Relaxed surfaces of MnF2 (Pbcn)

Miller indices refer to the conventional cell with roughly a = 5.0 Å, b = 5.8 Å, c = 5.4 Å. A slab's termination, or an adsorbate's site, needn't be the most stable one. Unless it was free, the lattice is the bulk crystal's, which may come from another functional.

A (110) slab (24 F and 12 Mn atoms), relaxed in r2SCAN:
36
Lattice="5.3413 0 0 0 7.6192 0 0 0 24.3257" pbc="T T F"
F 2.362 3.37 7.22
F 0.309 7.177 7.22
F 3.117 0.516 7.91
Mn 3.942 2.402 7.907
F 4.895 4.325 7.91
Mn 4.07 6.211 7.907
F 0.389 1.934 8.81
F 2.282 5.744 8.81
Mn 1.321 0.072 8.955
Mn 1.35 3.882 8.956
F 3.069 2.868 9.763
F 4.943 6.678 9.763
F 2.232 0.201 10.849
F 0.439 4.011 10.849
Mn 4.019 3.073 11.588
Mn 3.992 6.883 11.587
F 4.908 1.211 11.698
F 3.104 5.02 11.699
F 2.237 2.599 12.627
F 0.434 6.408 12.627
Mn 1.349 0.736 12.738
Mn 1.322 4.546 12.738
F 4.903 3.608 13.477
F 3.109 7.418 13.476
F 0.398 0.942 14.562
F 2.272 4.751 14.562
Mn 3.992 3.737 15.37
Mn 4.02 7.547 15.37
F 3.06 1.875 15.516
F 4.953 5.685 15.516
Mn 1.271 1.409 16.419
F 0.446 3.294 16.416
Mn 1.399 5.217 16.419
F 2.224 7.104 16.416
F 5.032 0.443 17.106
F 2.979 4.249 17.106

A (110) slab (24 F and 12 Mn atoms), relaxed in r2SCAN:
36
Lattice="5.3413 0 0 0 7.6192 0 0 0 24.6499" pbc="T T F"
F 1.071 1.788 6.856
F 1.599 5.597 6.855
Mn 1.521 3.673 7.403
Mn 1.149 7.483 7.403
F 3.356 3.132 7.906
F 4.656 6.94 7.906
F 2.151 0.178 9.159
F 0.52 3.988 9.159
Mn 4.03 3.087 9.798
Mn 3.982 6.896 9.798
F 4.912 1.224 10.01
F 3.1 5.034 10.01
F 2.26 2.588 10.88
F 0.411 6.398 10.88
Mn 1.317 0.75 11.086
Mn 1.353 4.56 11.086
F 4.934 3.568 11.703
F 3.078 7.377 11.703
F 0.407 0.848 12.947
F 2.264 4.657 12.947
Mn 4.024 3.665 13.564
Mn 3.988 7.474 13.563
F 3.081 1.827 13.77
F 4.93 5.637 13.77
F 0.429 3.191 14.64
F 2.242 7 14.64
Mn 1.311 1.328 14.852
Mn 1.359 5.138 14.852
F 4.821 0.427 15.491
F 3.19 4.237 15.491
F 1.985 1.284 16.744
F 0.685 5.095 16.744
Mn 3.82 0.742 17.247
Mn 4.192 4.552 17.247
F 4.27 2.627 17.794
F 3.742 6.437 17.795

A (010) slab (16 F and 8 Mn atoms), relaxed in r2SCAN:
24
Lattice="4.9409 0 0 0 5.3413 0 0 0 24.6387" pbc="T T F"
F 1.258 2.824 7.217
F 3.683 5.188 7.217
Mn 2.47 1.335 7.654
Mn 0 4.006 8.366
F 1.145 0.365 8.844
F 3.796 2.305 8.844
F 1.123 3.082 10.039
F 3.818 4.93 10.039
Mn 0 1.335 10.437
Mn 2.47 4.006 11.311
F 1.344 0.423 11.712
F 3.597 2.248 11.712
F 1.344 3.093 12.927
F 3.597 4.919 12.927
Mn 2.47 1.335 13.328
Mn 0 4.006 14.201
F 1.123 0.411 14.6
F 3.818 2.259 14.6
F 1.145 3.036 15.795
F 3.796 4.976 15.795
Mn 0 1.335 16.272
Mn 2.47 4.006 16.984
F 1.258 0.153 17.422
F 3.683 2.517 17.422

A (111) slab (32 F and 16 Mn atoms), relaxed in r2SCAN:
48
Lattice="7.2761 0 0 3.3552 6.8407 0 0 0 26.0579" pbc="T T F"
F 5.837 1.15 7.278
F 2.979 0.784 7.578
F 4.011 5.564 7.716
Mn 4.339 2.15 8.211
F 8.023 5.118 8.159
Mn 5.943 5.771 8.191
F 5.881 3.605 8.435
Mn 9.675 6.462 8.524
Mn 7.886 3.095 8.739
F 2.7 3.158 9.068
F 7.752 1.17 9.347
F 4.888 0.821 9.748
F 5.779 5.944 10.249
F 2.909 5.707 10.506
F 7.856 3.702 10.747
Mn 0.956 0.343 11.229
Mn 2.669 3.78 11.195
F 4.721 3.269 11.307
F 2.541 1.66 11.582
Mn 4.603 1.138 11.744
Mn 6.263 4.58 11.771
F 6.675 1.241 12.254
F 7.723 6.039 12.425
F 4.833 5.825 12.8
F 2.443 4.01 13.258
F 6.829 3.796 13.633
F 4.522 1.754 13.804
Mn 6.594 1.856 14.314
Mn 8.29 5.255 14.287
F 1.38 1.334 14.476
Mn 2.965 2.651 14.829
F 9.832 6.566 14.751
Mn 4.607 6.055 14.863
F 6.696 6.133 15.311
F 4.367 4.129 15.552
F 8.773 3.891 15.809
F 6.309 2.173 16.31
F 3.445 1.824 16.711
F 4.577 6.677 16.99
Mn 6.666 6.74 17.319
Mn 4.877 3.373 17.534
F 8.672 6.231 17.623
Mn 6.858 0.845 17.846
Mn 8.61 4.064 17.867
F 6.529 4.717 17.899
F 3.265 4.271 18.342
F 8.218 2.211 18.48
F 5.36 1.845 18.78

A (001) slab (16 F and 8 Mn atoms), relaxed in r2SCAN:
24
Lattice="4.9409 0 0 0 5.8 0 0 0 24.113" pbc="T T F"
F 1.371 0.363 7.264
F 1.1 3.262 7.264
Mn 2.34 1.904 8.067
Mn 0.131 4.804 8.067
F 3.884 0.671 8.825
F 3.528 3.571 8.825
F 1.375 2.221 9.907
F 1.096 5.121 9.907
Mn 4.901 0.96 10.711
Mn 2.51 3.86 10.711
F 3.602 2.272 11.622
F 3.809 5.172 11.622
F 1.131 0.628 12.491
F 1.339 3.528 12.491
Mn 2.431 1.94 13.402
Mn 0.04 4.84 13.402
F 3.845 0.679 14.206
F 3.566 3.579 14.206
F 1.413 2.229 15.288
F 1.057 5.129 15.288
Mn 4.81 0.996 16.046
Mn 2.601 3.896 16.046
F 3.841 2.537 16.849
F 3.57 5.437 16.849

A (021) slab (40 F and 20 Mn atoms), relaxed in r2SCAN:
60
Lattice="4.9409 0 0 0 12.1555 0 0 0 26.3374" pbc="T T F"
F 3.248 3.629 7.122
F 4.165 9.707 7.122
F 3.547 0.644 7.267
F 3.866 6.722 7.267
Mn 2.595 5.33 7.904
Mn 4.818 11.408 7.904
Mn 2.528 2.089 8.22
Mn 4.885 8.167 8.219
F 1.318 3.812 8.811
F 1.154 9.889 8.81
F 1.075 0.715 8.854
F 1.397 6.793 8.854
F 3.6 5.373 9.765
F 3.813 11.451 9.765
F 3.81 2.29 9.855
F 3.603 8.368 9.855
Mn 0.04 3.973 10.41
Mn 2.432 10.051 10.409
Mn 0.006 0.734 10.811
Mn 2.465 6.812 10.811
F 1.161 2.406 11.366
F 1.31 8.484 11.366
F 1.139 5.398 11.525
F 1.332 11.475 11.525
F 3.864 3.989 12.269
F 3.548 10.067 12.269
F 3.605 0.878 12.4
F 3.807 6.956 12.4
Mn 2.491 2.594 12.951
Mn 4.92 8.671 12.951
Mn 0.02 5.411 13.387
Mn 2.45 11.488 13.386
F 1.336 1.049 13.937
F 1.134 7.126 13.937
F 1.393 4.015 14.068
F 1.077 10.093 14.068
F 3.609 2.607 14.813
F 3.802 8.684 14.812
F 3.631 5.598 14.972
F 3.78 11.676 14.972
Mn 4.935 1.193 15.526
Mn 2.476 7.27 15.527
Mn 2.509 4.031 15.928
Mn 4.901 10.109 15.928
F 1.338 5.714 16.483
F 1.131 11.792 16.483
F 1.128 2.631 16.573
F 1.341 8.709 16.572
F 3.866 1.211 17.483
F 3.787 4.193 17.528
F 3.544 7.289 17.483
F 3.622 10.27 17.527
Mn 0.056 5.916 18.118
Mn 2.413 11.993 18.118
Mn 0.123 2.674 18.434
Mn 2.346 8.752 18.434
F 1.394 1.282 19.071
F 1.075 7.36 19.071
F 0.776 4.375 19.216
F 1.693 10.453 19.216
